Relaxed crystal structures

Eu2AsI (R-3m), relaxed in r2SCAN+rVV10:
{"group": "R-3m", "cell": {"a": 4.448, "c": 22.654}, "sites": [["Eu", "6c", 0, 0, 0.2647], ["As", "3a", 0, 0, 0], ["I", "3b", 0, 0, 0.5]]}

EuHI (P4/nmm), relaxed in r2SCAN+rVV10:
{"group": "P4/nmm", "origin": 2, "cell": {"a": 4.206, "c": 8.336}, "sites": [["Eu", "2c", 0.25, 0.25, 0.1498], ["H", "2a", 0.75, 0.25, 0], ["I", "2c", 0.25, 0.25, 0.6718]]}

Eu2IF3 (P-3m1), relaxed in r2SCAN+rVV10:
{"group": "P-3m1", "cell": {"a": 4.207, "c": 7.586}, "sites": [["Eu", "2d", "1/3", "2/3", 0.1796], ["F", "2d", "1/3", "2/3", 0.8516], ["F", "1a", 0, 0, 0], ["I", "1b", 0, 0, 0.5]]}

Eu2BrF3 (P-3m1), relaxed in r2SCAN+rVV10:
{"group": "P-3m1", "cell": {"a": 4.173, "c": 7.11}, "sites": [["Eu", "2d", "1/3", "2/3", 0.1927], ["F", "2d", "1/3", "2/3", 0.8406], ["F", "1a", 0, 0, 0], ["Br", "1b", 0, 0, 0.5]]}

Eu2HIF2 (P-3m1), relaxed in r2SCAN+rVV10:
{"group": "P-3m1", "cell": {"a": 4.223, "c": 7.572}, "sites": [["Eu", "2d", "1/3", "2/3", 0.18], ["F", "2d", "1/3", "2/3", 0.8513], ["H", "1a", 0, 0, 0], ["I", "1b", 0, 0, 0.5]]}

Eu2AtF3 (P-3m1), relaxed in r2SCAN+rVV10:
{"group": "P-3m1", "cell": {"a": 4.226, "c": 7.776}, "sites": [["Eu", "2d", "1/3", "2/3", 0.1743], ["F", "2d", "1/3", "2/3", 0.8553], ["F", "1a", 0, 0, 0], ["At", "1b", 0, 0, 0.5]]}

Eu3IF5 (P-6m2), relaxed in r2SCAN+rVV10:
{"group": "P-6m2", "cell": {"a": 4.181, "c": 10.344}, "sites": [["Eu", "1e", "2/3", "1/3", 0], ["Eu", "2h", "1/3", "2/3", 0.2635], ["F", "1c", "1/3", "2/3", 0], ["F", "2g", 0, 0, 0.1386], ["F", "2i", "2/3", "1/3", 0.2439], ["I", "1b", 0, 0, 0.5]]}

Eu2IF3 (P4/nmm), relaxed in r2SCAN+rVV10:
{"group": "P4/nmm", "origin": 2, "cell": {"a": 4.127, "c": 14.757}, "sites": [["Eu", "2c", 0.25, 0.25, 0.0969], ["Eu", "2c", 0.25, 0.25, 0.7118], ["F", "2a", 0.75, 0.25, 0], ["F", "4f", 0.75, 0.25, 0.1931], ["I", "2c", 0.25, 0.25, 0.3968]]}

Eu2IF3 (P63/mmc), relaxed in r2SCAN+rVV10:
{"group": "P6_3/mmc", "cell": {"a": 4.206, "c": 15.164}, "sites": [["Eu", "4f", "1/3", "2/3", 0.0899], ["F", "4f", "1/3", "2/3", 0.9258], ["F", "2a", 0, 0, 0], ["I", "2b", 0, 0, 0.25]]}
